Relaxed structures from a DFT study of the I2 stacking fault on (0001) in a random hcp Ru0.833Mo0.167 alloy

They can include metastable forms and reference structures, such as a clean host or a free molecule. Learned potentials proposed many of the starting structures, and made any amorphous part.

The alloy (Mo12Ru60), relaxed in r2SCAN:
72
Lattice="8.1758 -4.7203 0 0 9.4406 0 1.3626 0.7867 12.985" pbc="T T T"
Ru 5.467 -1.563 1.069
Ru 8.175 -1.579 1.079
Ru 1.379 0.789 1.069
Ru 4.082 0.808 1.065
Ru 6.801 0.776 1.057
Ru 2.717 3.149 1.1
Ru 8.142 3.135 1.073
Ru 5.442 3.162 1.07
Ru 1.332 5.495 1.076
Mo 4.12 5.521 1.05
Ru 6.826 5.509 1.071
Mo 2.667 7.895 1.09
Ru 8.177 -3.143 3.22
Mo 4.108 -0.818 3.161
Ru 6.833 -0.783 3.19
Ru 2.711 1.572 3.216
Mo 5.485 1.598 3.206
Ru 8.192 1.589 3.19
Ru 1.362 3.932 3.202
Ru 4.066 3.928 3.214
Ru 6.807 3.94 3.2
Ru 2.727 6.277 3.217
Ru 5.461 6.282 3.198
Ru 1.319 8.68 3.207
Ru 4.091 5.51 5.344
Mo 2.683 7.872 5.345
Mo 5.488 -1.579 5.444
Ru 8.171 -1.569 5.355
Ru 1.361 0.801 5.383
Ru 4.085 0.819 5.374
Ru 6.813 0.79 5.379
Ru 8.166 3.133 5.38
Ru 2.719 3.152 5.386
Ru 5.451 3.154 5.385
Ru 1.339 5.493 5.387
Ru 6.817 5.487 5.386
Ru 8.172 -3.144 7.507
Ru 4.088 -0.779 7.503
Ru 6.833 -0.788 7.518
Ru 2.714 1.561 7.515
Ru 5.448 1.568 7.502
Ru 8.169 1.59 7.504
Ru 1.358 3.927 7.517
Mo 4.108 3.894 7.487
Ru 6.837 3.944 7.519
Mo 2.708 6.278 7.544
Ru 5.462 6.289 7.511
Ru 1.367 8.646 7.502
Ru 5.454 -1.55 9.647
Ru 4.094 0.821 9.648
Ru 8.149 -1.578 9.659
Mo 1.322 0.72 9.661
Ru 6.792 0.756 9.667
Ru 5.46 3.129 9.651
Ru 8.184 3.142 9.663
Mo 2.705 3.191 9.725
Ru 1.345 5.541 9.657
Ru 4.097 5.486 9.7
Ru 6.796 5.511 9.66
Ru 2.745 7.86 9.676
Ru 6.842 -2.406 11.884
Ru 2.747 0 11.909
Mo 5.432 0.003 11.865
Mo 8.291 -0.018 11.86
Ru 1.369 2.351 11.922
Ru 4.09 2.361 11.891
Ru 6.823 2.375 11.93
Ru 2.733 4.745 11.93
Ru 5.476 4.698 11.897
Ru 8.132 4.737 11.912
Ru 1.399 7.115 11.911
Ru 4.056 7.063 11.889

The alloy (Mo12Ru60), relaxed in r2SCAN:
72
Lattice="8.1748 -4.7197 0 0 9.4394 0 -1.3625 -0.7866 12.9865" pbc="T T T"
Mo 3.998 -2.338 1.11
Ru -0.016 0.007 1.074
Ru 2.733 0 1.119
Ru 5.4 0.03 1.077
Ru 1.352 2.389 1.093
Ru 4.127 2.352 1.122
Ru 6.765 2.359 1.11
Ru 0.053 4.735 1.108
Ru 2.72 4.709 1.114
Ru 5.478 4.689 1.099
Ru 1.377 7.056 1.089
Mo 6.894 -2.354 1.16
Ru 6.798 -3.944 3.245
Mo 6.816 0.73 3.224
Mo 0.026 7.864 3.203
Ru 5.428 -1.581 3.262
Ru 2.733 -1.549 3.259
Ru 1.355 0.777 3.263
Ru 4.076 0.794 3.257
Ru 0.028 3.146 3.273
Ru 2.727 3.142 3.263
Ru 5.451 3.162 3.259
Ru 1.38 5.513 3.256
Ru 4.103 5.496 3.263
Mo 6.823 -2.314 5.333
Ru 4.079 -2.377 5.382
Mo 0.013 -0.011 5.415
Ru 2.736 -0.009 5.401
Ru 5.458 0.007 5.408
Ru 1.381 2.357 5.403
Ru 4.106 2.381 5.353
Ru 6.799 2.356 5.392
Ru 0.013 4.749 5.399
Ru 2.72 4.723 5.373
Ru 5.437 4.711 5.407
Ru 1.36 7.091 5.393
Ru 2.711 -1.575 7.54
Mo 4.053 0.848 7.516
Ru 6.84 0.787 7.549
Ru 2.729 3.146 7.545
Ru 6.798 -3.922 7.559
Mo 5.427 -1.591 7.627
Ru 1.348 0.799 7.571
Ru 0.002 3.15 7.556
Ru 5.457 3.155 7.585
Ru 1.355 5.517 7.573
Ru 4.094 5.492 7.554
Ru 0.003 7.852 7.572
Ru 4.079 -2.374 9.699
Ru 6.818 -2.376 9.696
Ru -0.019 -0.01 9.685
Ru 5.447 0.012 9.691
Mo 1.372 2.379 9.717
Ru 4.08 2.377 9.702
Ru 6.803 2.355 9.687
Ru -0.005 4.706 9.688
Ru 2.708 4.729 9.68
Ru 5.449 4.718 9.707
Ru 1.349 7.071 9.697
Mo 2.762 -0.052 9.753
Ru 6.841 -3.947 11.841
Mo 5.457 -1.475 11.827
Ru 1.323 0.75 11.839
Ru 4.076 0.806 11.848
Ru 6.813 0.773 11.845
Mo 4.071 5.416 11.802
Ru 1.361 5.468 11.826
Ru 0.014 7.899 11.82
Ru 2.669 -1.596 11.879
Ru 0.015 3.138 11.873
Ru 5.481 3.146 11.857
Ru 2.734 3.174 11.869

The alloy (Mo12Ru60), relaxed in r2SCAN:
72
Lattice="8.1748 -4.7197 0 0 9.4394 0 0 -1.5732 12.9901" pbc="T T T"
Ru 6.818 -3.95 1.005
Ru 2.757 -1.599 0.997
Ru 1.354 0.743 1.037
Ru 4.11 0.812 0.992
Ru 6.807 0.831 1.012
Mo 0.095 3.063 1.02
Ru 2.723 3.16 1.003
Ru 5.501 3.156 1.028
Ru 8.14 3.154 1.001
Ru 1.364 5.514 1.038
Ru 4.058 5.542 1.029
Mo 5.386 -1.512 1.165
Ru 6.779 -2.366 3.246
Ru 0.014 0.012 3.236
Ru 1.404 2.328 3.249
Mo 1.388 7.084 3.208
Ru 4.095 -2.385 3.263
Mo 8.113 -0.057 3.257
Ru 2.703 -0.013 3.272
Ru 5.419 0.015 3.297
Ru 4.097 2.383 3.286
Ru 6.811 2.394 3.255
Ru 2.731 4.706 3.281
Ru 5.427 4.699 3.276
Ru 5.45 -3.164 5.436
Mo 1.367 -0.799 5.429
Ru 4.082 -0.804 5.429
Ru 6.822 -0.797 5.436
Mo 0.014 1.625 5.361
Ru 2.74 1.568 5.421
Ru 5.471 1.604 5.403
Ru 8.158 1.57 5.414
Ru 4.082 3.943 5.422
Ru 6.8 3.929 5.412
Ru 1.369 3.953 5.41
Ru 2.716 6.304 5.415
Ru 4.064 -2.368 7.523
Mo 5.416 0.054 7.489
Ru 1.364 2.36 7.528
Ru 4.092 2.36 7.524
Ru 5.459 4.696 7.548
Ru 8.156 -4.711 7.55
Mo 6.791 -2.373 7.63
Ru 2.707 0.014 7.566
Ru 6.824 2.365 7.554
Ru 0.028 4.718 7.555
Ru 2.715 4.731 7.558
Ru 1.361 7.066 7.556
Ru 5.434 -3.164 9.72
Ru 1.345 -0.801 9.71
Ru 6.807 -0.765 9.718
Ru 0.018 1.554 9.719
Ru 5.45 1.594 9.738
Ru 8.165 1.574 9.736
Ru 1.365 3.927 9.71
Ru 4.074 3.942 9.705
Ru 6.807 3.914 9.725
Ru 2.721 6.282 9.722
Mo 4.117 -0.839 9.773
Mo 2.735 1.603 9.753
Mo 6.829 -2.319 11.799
Ru 0.002 -0.013 11.846
Ru 1.377 7.08 11.832
Ru 4.082 -2.357 11.871
Ru 2.707 0.002 11.851
Ru 5.435 0.01 11.867
Ru 6.819 2.344 11.854
Ru 1.37 2.383 11.854
Ru 4.103 2.363 11.874
Ru 0.017 4.716 11.869
Ru 2.731 4.722 11.858
Mo 5.466 4.683 11.868

The alloy (Mo12Ru60), relaxed in r2SCAN:
72
Lattice="8.1748 -4.7197 0 0 9.4394 0 1.3625 -0.7866 12.9922" pbc="T T T"
Ru 2.724 -1.572 1.035
Ru 1.361 0.78 1.004
Ru 4.095 0.798 1.006
Ru 6.803 0.782 1.011
Ru 2.734 3.14 1.009
Ru 8.172 3.144 1.029
Ru 5.462 3.152 1.05
Ru 1.364 5.53 1.027
Ru 4.061 5.513 1.04
Ru 6.82 5.5 1.03
Mo 5.414 -1.586 1.114
Mo 8.196 -1.582 1.077
Ru 8.161 -3.139 3.193
Ru 6.819 -0.765 3.219
Mo 1.347 -0.736 3.154
Ru 4.097 -0.748 3.204
Mo 8.133 1.503 3.192
Ru 2.696 1.564 3.177
Ru 5.421 1.569 3.159
Ru 6.8 3.95 3.185
Ru 1.419 3.951 3.166
Ru 4.089 3.953 3.174
Ru 2.733 6.29 3.186
Ru 5.434 6.26 3.173
Mo 1.372 2.37 5.333
Ru 6.807 -2.366 5.434
Ru 4.072 -2.342 5.432
Mo 2.796 -0.062 5.439
Ru 5.492 -0.012 5.431
Ru 8.22 -0.038 5.443
Ru 4.103 2.349 5.435
Ru 6.823 2.42 5.405
Ru 5.474 4.693 5.446
Ru 8.145 4.696 5.448
Ru 2.733 4.751 5.422
Ru 1.349 7.057 5.44
Mo 6.778 0.828 7.538
Ru 5.429 -1.57 7.554
Mo 8.156 -1.589 7.625
Ru 1.344 0.795 7.573
Ru 4.062 0.802 7.578
Ru 5.45 3.139 7.566
Ru 8.188 3.147 7.572
Ru 2.72 3.156 7.554
Ru 1.389 5.507 7.582
Ru 4.085 5.515 7.577
Ru 6.823 5.488 7.583
Ru 2.717 7.859 7.608
Ru 6.794 -2.374 9.713
Ru 2.704 -0.01 9.7
Ru 8.17 0.027 9.699
Ru 1.386 2.34 9.726
Mo 4.097 2.393 9.708
Ru 6.816 2.38 9.725
Ru 2.727 4.711 9.7
Ru 5.437 4.729 9.684
Ru 8.178 4.701 9.711
Ru 1.355 7.079 9.729
Ru 4.076 7.07 9.711
Mo 5.475 -0.046 9.758
Mo 8.191 -1.53 11.77
Ru 2.737 -1.564 11.89
Ru 5.439 -1.573 11.902
Ru 1.36 0.781 11.875
Ru 4.073 0.786 11.876
Ru 6.796 0.806 11.883
Ru 8.173 3.131 11.892
Ru 2.73 3.16 11.903
Ru 5.462 3.153 11.914
Ru 1.377 5.497 11.91
Ru 4.084 5.52 11.872
Mo 6.818 5.461 11.878

The alloy (Mo12Ru60), relaxed in r2SCAN:
72
Lattice="8.1748 -4.7197 0 0 9.4394 0 -1.3625 0.7866 12.9904" pbc="T T T"
Ru 1.363 0.784 1.049
Ru 4.097 0.802 1.039
Ru 6.806 0.788 1.036
Ru 2.728 3.14 1.026
Ru -0.013 7.863 1.038
Mo 5.399 -1.578 1.141
Mo 0.028 3.136 1.127
Ru 5.465 3.153 1.086
Ru 1.371 5.532 1.053
Ru 4.068 5.508 1.076
Ru 6.825 5.497 1.055
Ru 2.721 7.854 1.051
Mo 1.371 -0.79 3.158
Ru 4.07 -0.765 3.203
Ru 6.794 -0.778 3.188
Ru 2.718 1.55 3.182
Ru 0 1.562 3.213
Ru 5.445 1.583 3.174
Ru 1.376 3.93 3.19
Ru 4.087 3.93 3.177
Ru 6.807 3.938 3.197
Mo 0 6.232 3.212
Ru 2.737 6.297 3.196
Ru 5.459 6.264 3.197
Ru 2.718 -1.553 5.35
Ru 5.408 -1.601 5.308
Ru 4.101 0.77 5.318
Ru 2.726 3.148 5.314
Ru 5.439 3.188 5.339
Ru 4.115 5.494 5.328
Ru 6.802 5.479 5.349
Ru -0.011 7.869 5.345
Ru 6.789 0.814 5.393
Mo -0.04 3.263 5.355
Ru 1.383 5.53 5.352
Mo 1.424 0.797 5.453
Mo 4.066 2.445 7.484
Ru 6.811 -2.354 7.57
Ru 2.703 -0.05 7.581
Mo 5.492 -0.064 7.585
Ru 1.332 2.357 7.58
Ru 6.841 2.377 7.6
Ru 0.019 4.744 7.58
Ru 2.734 4.694 7.576
Ru 5.468 4.718 7.607
Ru 1.336 7.11 7.582
Ru 4.088 7.051 7.607
Ru 0.026 9.41 7.616
Ru 5.457 -3.149 9.725
Ru 4.082 -0.796 9.74
Ru -0.018 1.563 9.745
Ru 5.436 1.586 9.707
Ru 4.089 3.947 9.746
Mo 1.38 3.951 9.727
Ru -0.006 6.287 9.743
Ru 2.708 6.295 9.725
Ru 6.831 -0.808 9.756
Mo 2.76 1.532 9.761
Ru 6.807 3.93 9.756
Ru 1.353 8.639 9.755
Mo 5.47 0.041 11.772
Mo 4.084 7.033 11.839
Ru 1.357 7.085 11.848
Ru 6.81 -2.365 11.863
Ru 0.011 0.01 11.872
Ru 2.713 0.009 11.893
Ru 6.821 2.348 11.897
Ru 1.353 2.351 11.874
Ru 4.074 2.385 11.874
Ru 0.004 4.728 11.894
Ru 2.738 4.722 11.895
Ru 5.439 4.716 11.871

The alloy (Mo12Ru60), relaxed in r2SCAN:
72
Lattice="8.1748 -4.7197 0 0 9.4394 0 0 1.5732 12.9934" pbc="T T T"
Ru 1.365 0.788 1.035
Ru 4.099 0.797 1.035
Ru 6.81 0.786 1.02
Ru 2.728 3.142 1.022
Ru 8.161 3.146 1.02
Ru 1.365 5.53 1.041
Ru 4.066 5.508 1.044
Ru 6.809 5.494 1.039
Ru 2.726 7.855 1.025
Mo 0.028 3.141 1.109
Ru 5.461 3.155 1.059
Mo 5.389 -1.584 1.151
Ru 4.08 -0.753 3.236
Ru 6.796 -0.777 3.213
Mo 8.173 1.528 3.221
Ru -0.001 1.553 3.223
Ru 2.72 1.562 3.215
Ru 5.438 1.584 3.217
Ru 1.391 3.932 3.223
Ru 4.09 3.929 3.211
Ru 6.806 3.95 3.226
Ru 2.736 6.294 3.23
Ru 5.455 6.26 3.222
Mo 1.38 8.651 3.173
Ru 4.107 0.779 5.343
Mo 0.023 3.192 5.309
Ru 5.464 3.167 5.324
Ru 4.085 5.497 5.34
Ru 2.725 7.88 5.343
Ru 5.441 -1.594 5.352
Mo 1.394 0.775 5.422
Ru 6.818 0.79 5.376
Ru 2.747 3.136 5.357
Ru 8.163 3.149 5.364
Ru 1.367 5.523 5.36
Ru 6.808 5.505 5.365
Ru 4.07 -0.796 7.502
Ru 0.002 1.591 7.524
Ru 2.704 1.601 7.53
Mo 5.466 1.626 7.47
Ru 1.392 3.9 7.489
Ru 4.107 3.933 7.5
Ru 6.82 3.96 7.509
Ru 0.011 6.276 7.495
Ru 2.738 6.307 7.501
Ru 5.422 6.266 7.479
Ru 1.367 8.619 7.51
Mo 6.794 -0.834 7.569
Ru 5.397 0.009 9.699
Ru 1.332 2.357 9.747
Ru 6.836 2.389 9.722
Mo 2.691 4.78 9.728
Ru 4.084 7.105 9.726
Ru 6.832 -2.417 9.757
Ru 2.736 -0.007 9.759
Ru 8.168 0.009 9.766
Mo 4.075 2.314 9.788
Ru 5.482 4.729 9.755
Ru 8.153 4.741 9.779
Ru 1.366 7.033 9.761
Mo 6.81 0.833 11.803
Mo 5.453 -1.601 11.873
Ru 8.169 -1.57 11.896
Ru 1.369 0.797 11.901
Ru 4.089 0.79 11.926
Ru 2.719 3.148 11.907
Ru 5.434 3.165 11.909
Ru 1.359 5.501 11.923
Ru 4.095 5.509 11.897
Ru 6.796 5.495 11.915
Ru 0.01 7.854 11.915
Ru 2.724 7.866 11.88

The alloy (Mo12Ru60), relaxed in r2SCAN:
72
Lattice="8.1748 -4.7197 0 0 9.4394 0 1.3625 0.7866 12.9922" pbc="T T T"
Mo 5.402 -1.592 1.127
Mo 8.192 -1.582 1.097
Ru 1.376 0.789 1.065
Ru 4.097 0.796 1.084
Ru 6.804 0.792 1.059
Ru 2.73 3.136 1.075
Ru 5.453 3.147 1.072
Ru 8.156 3.138 1.085
Ru 1.36 5.524 1.065
Ru 4.067 5.5 1.074
Ru 6.814 5.497 1.068
Ru 2.737 7.847 1.06
Mo 1.386 8.652 3.149
Ru 8.171 -3.167 3.212
Ru 4.087 -0.758 3.214
Ru 6.79 -0.781 3.226
Mo 8.162 1.528 3.187
Ru 2.717 1.566 3.202
Ru 5.433 1.579 3.213
Ru 1.387 3.939 3.202
Ru 4.085 3.929 3.206
Ru 6.801 3.947 3.205
Ru 2.736 6.295 3.224
Ru 5.456 6.269 3.2
Mo 8.192 -1.536 5.302
Ru 5.436 -1.591 5.37
Mo 1.382 0.773 5.44
Ru 4.101 0.781 5.386
Ru 6.816 0.797 5.404
Ru 2.739 3.14 5.385
Ru 8.156 3.144 5.395
Ru 5.459 3.167 5.355
Ru 1.365 5.534 5.388
Ru 4.082 5.507 5.387
Ru 6.799 5.499 5.392
Ru 2.727 7.875 5.382
Ru 8.158 -3.135 7.516
Ru 4.084 -0.778 7.504
Ru 2.714 1.6 7.532
Mo 5.415 1.624 7.493
Ru 8.196 1.579 7.502
Ru 1.364 3.934 7.48
Ru 4.087 3.936 7.52
Ru 6.824 3.942 7.513
Ru 2.729 6.294 7.515
Ru 5.454 6.28 7.494
Ru 1.359 8.641 7.534
Mo 6.789 -0.815 7.566
Ru 1.389 5.473 9.646
Ru 2.727 7.842 9.641
Ru 5.417 -1.559 9.664
Ru 8.199 -1.57 9.662
Ru 1.339 0.757 9.664
Ru 6.818 0.797 9.683
Mo 2.704 3.211 9.707
Ru 5.476 3.169 9.66
Ru 8.122 3.167 9.657
Ru 4.106 5.54 9.66
Ru 6.834 5.468 9.689
Mo 4.089 0.681 9.751
Mo 8.206 0.083 11.767
Mo 6.805 -2.436 11.882
Ru 2.728 0.033 11.93
Ru 5.472 0.033 11.919
Ru 1.38 2.322 11.923
Ru 4.072 2.342 11.903
Ru 6.789 2.351 11.917
Ru 5.447 4.74 11.919
Ru 8.184 4.724 11.906
Ru 2.754 4.753 11.919
Ru 1.372 7.052 11.938
Ru 4.083 7.071 11.905
